Relaxed structures from a DFT study of CdTe (F-43m); in shear on (111) along [11-2]

They can include metastable forms, forms that only their symmetry keeps from distorting, and reference structures, such as a clean host or a free molecule. Many lattices were held, and may come from another functional.

The crystal (CdTe), relaxed in r2SCAN with its shear strain held at 1.4% and its other strains free:
{"group": "Cm", "cell": {"a": 7.99, "b": 4.644, "c": 4.661, "beta": 125.55}, "sites": [["Cd", "2a", 0.4996, 0.5, 0.9992], ["Te", "2a", 0.2504, 0.5, 0.2508]]}

The crystal (CdTe), relaxed in r2SCAN with its shear strain held at 3.5% and its other strains free:
{"group": "Cm", "cell": {"a": 7.937, "b": 4.661, "c": 4.702, "beta": 126.02}, "sites": [["Cd", "2a", 0.4991, 0.5, 0.9983], ["Te", "2a", 0.2509, 0.5, 0.2517]]}

The crystal (CdTe), relaxed in r2SCAN with its shear strain held at 7% and its other strains free:
{"group": "Cm", "cell": {"a": 7.851, "b": 4.693, "c": 4.768, "beta": 126.89}, "sites": [["Cd", "2a", 0.4984, 0.5, 0.9972], ["Te", "2a", 0.2516, 0.5, 0.2528]]}

The crystal (CdTe), relaxed in r2SCAN with its shear strain held at 10.5% and its other strains free:
{"group": "Cm", "cell": {"a": 7.776, "b": 4.724, "c": 4.835, "beta": 127.86}, "sites": [["Cd", "2a", 0.4975, 0.5, 0.9962], ["Te", "2a", 0.2525, 0.5, 0.2538]]}

The crystal (CdTe), relaxed in r2SCAN with its shear strain held at 14% and its other strains free:
{"group": "Cm", "cell": {"a": 7.707, "b": 4.755, "c": 4.901, "beta": 128.92}, "sites": [["Cd", "2a", 0.4966, 0.5, 0.9954], ["Te", "2a", 0.2534, 0.5, 0.2546]]}

The crystal (CdTe), relaxed in r2SCAN with its shear strain held at 17.5% and its other strains free:
{"group": "Cm", "cell": {"a": 7.64, "b": 4.788, "c": 4.965, "beta": 130.0}, "sites": [["Cd", "2a", 0.4958, 0.5, 0.9947], ["Te", "2a", 0.2542, 0.5, 0.2553]]}

The crystal (CdTe), relaxed in r2SCAN with its shear strain held at 21% and its other strains free:
{"group": "Cm", "cell": {"a": 7.577, "b": 4.82, "c": 5.029, "beta": 131.1}, "sites": [["Cd", "2a", 0.4949, 0.5, 0.9939], ["Te", "2a", 0.2551, 0.5, 0.2561]]}

The crystal (CdTe), relaxed in r2SCAN with its shear strain held at 24.5% and its other strains free:
{"group": "Cm", "cell": {"a": 7.522, "b": 4.851, "c": 5.092, "beta": 132.27}, "sites": [["Cd", "2a", 0.4939, 0.5, 0.9932], ["Te", "2a", 0.2561, 0.5, 0.2568]]}

The crystal (CdTe), relaxed in r2SCAN with its shear strain held at 28% and its other strains free:
{"group": "Cm", "cell": {"a": 7.467, "b": 4.881, "c": 5.154, "beta": 133.42}, "sites": [["Cd", "2a", 0.4928, 0.5, 0.9923], ["Te", "2a", 0.2572, 0.5, 0.2577]]}

The crystal (CdTe), relaxed in r2SCAN with its shear strain held at 31.5% and its other strains free:
{"group": "Cm", "cell": {"a": 7.424, "b": 4.907, "c": 5.218, "beta": 134.63}, "sites": [["Cd", "2a", 0.4914, 0.5, 0.9914], ["Te", "2a", 0.2586, 0.5, 0.2586]]}

The crystal (CdTe), relaxed in r2SCAN with its shear strain held at 35% and its other strains free:
{"group": "Cm", "cell": {"a": 7.37, "b": 4.926, "c": 5.148, "beta": 134.2}, "sites": [["Cd", "2a", 0.0002, 0, 0.0105], ["Te", "2a", 0.4998, 0, 0.7395]]}

The crystal (CdTe), relaxed in r2SCAN with its shear strain held at 38.5% and its other strains free:
{"group": "Cm", "cell": {"a": 7.313, "b": 4.939, "c": 5.018, "beta": 132.95}, "sites": [["Cd", "2a", 0.0007, 0, 0.0133], ["Te", "2a", 0.4993, 0, 0.7367]]}

The crystal (CdTe), relaxed in r2SCAN with its shear strain held at 42% and its other strains free:
{"group": "Cm", "cell": {"a": 7.273, "b": 4.939, "c": 4.895, "beta": 131.74}, "sites": [["Cd", "2a", 0.001, 0, 0.0166], ["Te", "2a", 0.499, 0, 0.7334]]}

The crystal (CdTe), relaxed in r2SCAN with its shear strain held at 45.5% and its other strains free:
{"group": "Cm", "cell": {"a": 7.242, "b": 4.924, "c": 4.784, "beta": 130.49}, "sites": [["Cd", "2a", 0.0014, 0, 0.0216], ["Te", "2a", 0.4986, 0, 0.7284]]}

The crystal (CdTe), relaxed in r2SCAN with its shear strain held at 56% and its other strains free:
{"group": "Cm", "cell": {"a": 7.236, "b": 4.774, "c": 4.495, "beta": 127.0}, "sites": [["Cd", "2a", 0.002, 0, 0.0465], ["Te", "2a", 0.498, 0, 0.7035]]}

The crystal (CdTe), relaxed in r2SCAN with its shear strain held at 54.25% and its other strains free:
{"group": "Cm", "cell": {"a": 7.222, "b": 4.82, "c": 4.537, "beta": 127.5}, "sites": [["Cd", "2a", 0.0022, 0, 0.0401], ["Te", "2a", 0.4978, 0, 0.7099]]}

The crystal (CdTe), relaxed in r2SCAN with its shear strain held at 52.5% and its other strains free:
{"group": "Cm", "cell": {"a": 7.217, "b": 4.853, "c": 4.58, "beta": 128.08}, "sites": [["Cd", "2a", 0.0021, 0, 0.0354], ["Te", "2a", 0.4979, 0, 0.7146]]}

The crystal (CdTe), relaxed in r2SCAN with its shear strain held at 51.26% and its other strains free:
{"group": "Cm", "cell": {"a": 7.225, "b": 4.868, "c": 4.617, "beta": 128.54}, "sites": [["Cd", "2a", 0.0019, 0, 0.0326], ["Te", "2a", 0.4981, 0, 0.7174]]}

The crystal (CdTe), relaxed in r2SCAN with its shear strain held at 49% and its other strains free:
{"group": "Cm", "cell": {"a": 7.224, "b": 4.897, "c": 4.679, "beta": 129.28}, "sites": [["Cd", "2a", 0.0018, 0, 0.0276], ["Te", "2a", 0.4982, 0, 0.7224]]}

The crystal (CdTe), relaxed in PBEsol with its shear strain held at 1.4% and its other strains free:
{"group": "Cm", "cell": {"a": 7.911, "b": 4.598, "c": 4.615, "beta": 125.54}, "sites": [["Cd", "2a", 0.4996, 0.5, 0.9992], ["Te", "2a", 0.2504, 0.5, 0.2508]]}

The crystal (CdTe), relaxed in PBEsol with its shear strain held at 3.5% and its other strains free:
{"group": "Cm", "cell": {"a": 7.859, "b": 4.615, "c": 4.656, "beta": 126.02}, "sites": [["Cd", "2a", 0.4991, 0.5, 0.9983], ["Te", "2a", 0.2509, 0.5, 0.2517]]}

The crystal (CdTe), relaxed in PBEsol with its shear strain held at 7% and its other strains free:
{"group": "Cm", "cell": {"a": 7.777, "b": 4.643, "c": 4.722, "beta": 126.91}, "sites": [["Cd", "2a", 0.4982, 0.5, 0.9971], ["Te", "2a", 0.2518, 0.5, 0.2529]]}

The crystal (CdTe), relaxed in PBEsol with its shear strain held at 10.5% and its other strains free:
{"group": "Cm", "cell": {"a": 7.7, "b": 4.675, "c": 4.787, "beta": 127.86}, "sites": [["Cd", "2a", 0.4974, 0.5, 0.9961], ["Te", "2a", 0.2526, 0.5, 0.2539]]}

The crystal (CdTe), relaxed in PBEsol with its shear strain held at 14% and its other strains free:
{"group": "Cm", "cell": {"a": 7.63, "b": 4.706, "c": 4.852, "beta": 128.91}, "sites": [["Cd", "2a", 0.4965, 0.5, 0.9953], ["Te", "2a", 0.2535, 0.5, 0.2547]]}

The crystal (CdTe), relaxed in PBEsol with its shear strain held at 17.5% and its other strains free:
{"group": "Cm", "cell": {"a": 7.561, "b": 4.74, "c": 4.915, "beta": 129.96}, "sites": [["Cd", "2a", 0.4957, 0.5, 0.9944], ["Te", "2a", 0.2543, 0.5, 0.2556]]}

The crystal (CdTe), relaxed in PBEsol with its shear strain held at 21% and its other strains free:
{"group": "Cm", "cell": {"a": 7.5, "b": 4.773, "c": 4.978, "beta": 131.1}, "sites": [["Cd", "2a", 0.4948, 0.5, 0.9938], ["Te", "2a", 0.2552, 0.5, 0.2562]]}

The crystal (CdTe), relaxed in PBEsol with its shear strain held at 24.5% and its other strains free:
{"group": "Cm", "cell": {"a": 7.44, "b": 4.803, "c": 5.039, "beta": 132.23}, "sites": [["Cd", "2a", 0.4938, 0.5, 0.993], ["Te", "2a", 0.2562, 0.5, 0.257]]}

The crystal (CdTe), relaxed in PBEsol with its shear strain held at 28% and its other strains free:
{"group": "Cm", "cell": {"a": 7.388, "b": 4.832, "c": 5.1, "beta": 133.41}, "sites": [["Cd", "2a", 0.4926, 0.5, 0.9921], ["Te", "2a", 0.2574, 0.5, 0.2579]]}

The crystal (CdTe), relaxed in PBEsol with its shear strain held at 31.5% and its other strains free:
{"group": "Cm", "cell": {"a": 7.34, "b": 4.858, "c": 5.162, "beta": 134.61}, "sites": [["Cd", "2a", 0.4912, 0.5, 0.991], ["Te", "2a", 0.2588, 0.5, 0.259]]}

The crystal (CdTe), relaxed in PBEsol with its shear strain held at 35% and its other strains free:
{"group": "Cm", "cell": {"a": 7.284, "b": 4.881, "c": 5.088, "beta": 134.17}, "sites": [["Cd", "2a", 0.0003, 0, 0.0108], ["Te", "2a", 0.4997, 0, 0.7392]]}

The crystal (CdTe), relaxed in PBEsol with its shear strain held at 38.5% and its other strains free:
{"group": "Cm", "cell": {"a": 7.226, "b": 4.893, "c": 4.955, "beta": 132.93}, "sites": [["Cd", "2a", 0.0007, 0, 0.0137], ["Te", "2a", 0.4993, 0, 0.7363]]}

The crystal (CdTe), relaxed in PBEsol with its shear strain held at 42% and its other strains free:
{"group": "Cm", "cell": {"a": 7.181, "b": 4.892, "c": 4.833, "beta": 131.69}, "sites": [["Cd", "2a", 0.0011, 0, 0.0177], ["Te", "2a", 0.4989, 0, 0.7323]]}

The crystal (CdTe), relaxed in PBEsol with its shear strain held at 49% and its other strains free:
{"group": "Cm", "cell": {"a": 7.123, "b": 4.85, "c": 4.605, "beta": 129.23}, "sites": [["Cd", "2a", 0.0018, 0, 0.0296], ["Te", "2a", 0.4982, 0, 0.7204]]}

The crystal (CdTe), relaxed in PBEsol with its shear strain held at 43.89% and its other strains free:
{"group": "Cm", "cell": {"a": 7.162, "b": 4.888, "c": 4.768, "beta": 131.03}, "sites": [["Cd", "2a", 0.0013, 0, 0.0202], ["Te", "2a", 0.4987, 0, 0.7298]]}

The crystal (CdTe), relaxed in PBEsol with its shear strain held at 45.5% and its other strains free:
{"group": "Cm", "cell": {"a": 7.148, "b": 4.881, "c": 4.716, "beta": 130.47}, "sites": [["Cd", "2a", 0.0014, 0, 0.0227], ["Te", "2a", 0.4986, 0, 0.7273]]}

The crystal (CdTe), relaxed in RPBE with the lattice free:
{"group": "F-43m", "cell": {"a": 6.717}, "sites": [["Cd", "4a", 0, 0, 0], ["Te", "4c", 0.25, 0.25, 0.25]]}

The crystal (CdTe), relaxed in RPBE with its shear strain held at 1.4% and its other strains free:
{"group": "Cm", "cell": {"a": 8.189, "b": 4.76, "c": 4.778, "beta": 125.55}, "sites": [["Cd", "2a", 0.4997, 0.5, 0.9994], ["Te", "2a", 0.2503, 0.5, 0.2506]]}

The crystal (CdTe), relaxed in RPBE with its shear strain held at 3.5% and its other strains free:
{"group": "Cm", "cell": {"a": 8.135, "b": 4.776, "c": 4.82, "beta": 126.01}, "sites": [["Cd", "2a", 0.4992, 0.5, 0.9985], ["Te", "2a", 0.2508, 0.5, 0.2515]]}

The crystal (CdTe), relaxed in RPBE with its shear strain held at 7% and its other strains free:
{"group": "Cm", "cell": {"a": 8.051, "b": 4.804, "c": 4.889, "beta": 126.87}, "sites": [["Cd", "2a", 0.4985, 0.5, 0.9974], ["Te", "2a", 0.2515, 0.5, 0.2526]]}

The crystal (CdTe), relaxed in RPBE with its shear strain held at 10.5% and its other strains free:
{"group": "Cm", "cell": {"a": 7.973, "b": 4.833, "c": 4.959, "beta": 127.81}, "sites": [["Cd", "2a", 0.4977, 0.5, 0.9964], ["Te", "2a", 0.2523, 0.5, 0.2536]]}

The crystal (CdTe), relaxed in RPBE with its shear strain held at 14% and its other strains free:
{"group": "Cm", "cell": {"a": 7.906, "b": 4.862, "c": 5.029, "beta": 128.85}, "sites": [["Cd", "2a", 0.497, 0.5, 0.9958], ["Te", "2a", 0.253, 0.5, 0.2542]]}

The crystal (CdTe), relaxed in RPBE with its shear strain held at 17.5% and its other strains free:
{"group": "Cm", "cell": {"a": 7.843, "b": 4.89, "c": 5.099, "beta": 129.91}, "sites": [["Cd", "2a", 0.4961, 0.5, 0.995], ["Te", "2a", 0.2539, 0.5, 0.255]]}

The crystal (CdTe), relaxed in RPBE with its shear strain held at 21% and its other strains free:
{"group": "Cm", "cell": {"a": 7.785, "b": 4.919, "c": 5.167, "beta": 131.03}, "sites": [["Cd", "2a", 0.4953, 0.5, 0.9943], ["Te", "2a", 0.2547, 0.5, 0.2557]]}

The crystal (CdTe), relaxed in RPBE with its shear strain held at 24.5% and its other strains free:
{"group": "Cm", "cell": {"a": 7.735, "b": 4.945, "c": 5.236, "beta": 132.19}, "sites": [["Cd", "2a", 0.4943, 0.5, 0.9936], ["Te", "2a", 0.2557, 0.5, 0.2564]]}

The crystal (CdTe), relaxed in RPBE with its shear strain held at 28% and its other strains free:
{"group": "Cm", "cell": {"a": 7.688, "b": 4.969, "c": 5.305, "beta": 133.35}, "sites": [["Cd", "2a", 0.4932, 0.5, 0.9927], ["Te", "2a", 0.2568, 0.5, 0.2573]]}

The crystal (CdTe), relaxed in RPBE with its shear strain held at 31.5% and its other strains free:
{"group": "Cm", "cell": {"a": 7.651, "b": 4.991, "c": 5.374, "beta": 134.55}, "sites": [["Cd", "2a", 0.4918, 0.5, 0.9917], ["Te", "2a", 0.2582, 0.5, 0.2583]]}

The crystal (CdTe), relaxed in RPBE with its shear strain held at 35% and its other strains free:
{"group": "Cm", "cell": {"a": 7.6, "b": 5.008, "c": 5.316, "beta": 134.25}, "sites": [["Cd", "2a", 0.0002, 0, 0.0099], ["Te", "2a", 0.4998, 0, 0.7401]]}

The crystal (CdTe), relaxed in RPBE with its shear strain held at 38.5% and its other strains free:
{"group": "Cm", "cell": {"a": 7.543, "b": 5.021, "c": 5.184, "beta": 133.0}, "sites": [["Cd", "2a", 0.0007, 0, 0.0123], ["Te", "2a", 0.4993, 0, 0.7377]]}

The crystal (CdTe), relaxed in RPBE with its shear strain held at 42% and its other strains free:
{"group": "Cm", "cell": {"a": 7.493, "b": 5.025, "c": 5.058, "beta": 131.73}, "sites": [["Cd", "2a", 0.0011, 0, 0.0152], ["Te", "2a", 0.4989, 0, 0.7348]]}

The crystal (CdTe), relaxed in RPBE with its shear strain held at 45.5% and its other strains free:
{"group": "Cm", "cell": {"a": 7.45, "b": 5.021, "c": 4.938, "beta": 130.43}, "sites": [["Cd", "2a", 0.0016, 0, 0.0188], ["Te", "2a", 0.4984, 0, 0.7312]]}

The crystal (CdTe), relaxed in RPBE with its shear strain held at 49% and its other strains free:
{"group": "Cm", "cell": {"a": 7.417, "b": 5.009, "c": 4.825, "beta": 129.13}, "sites": [["Cd", "2a", 0.0022, 0, 0.0232], ["Te", "2a", 0.4978, 0, 0.7268]]}

The crystal (CdTe), relaxed in RPBE with its shear strain held at 52.5% and its other strains free:
{"group": "Cm", "cell": {"a": 7.39, "b": 4.989, "c": 4.717, "beta": 127.79}, "sites": [["Cd", "2a", 0.003, 0, 0.0284], ["Te", "2a", 0.497, 0, 0.7216]]}

The crystal (CdTe), relaxed in RPBE with its shear strain held at 59.5% and its other strains free:
{"group": "Cm", "cell": {"a": 7.369, "b": 4.893, "c": 4.526, "beta": 125.15}, "sites": [["Cd", "2a", 0.4925, 0.5, 0.9521], ["Te", "2a", 0.0075, 0.5, 0.2979]]}

The crystal (CdTe), relaxed in RPBE with its shear strain held at 57.75% and its other strains free:
{"group": "Cm", "cell": {"a": 7.369, "b": 4.926, "c": 4.57, "beta": 125.8}, "sites": [["Cd", "2a", 0.0058, 0, 0.0416], ["Te", "2a", 0.4942, 0, 0.7084]]}

The crystal (CdTe), relaxed in RPBE with its shear strain held at 56% and its other strains free:
{"group": "Cm", "cell": {"a": 7.376, "b": 4.95, "c": 4.619, "beta": 126.47}, "sites": [["Cd", "2a", 0.0042, 0, 0.0362], ["Te", "2a", 0.4958, 0, 0.7138]]}
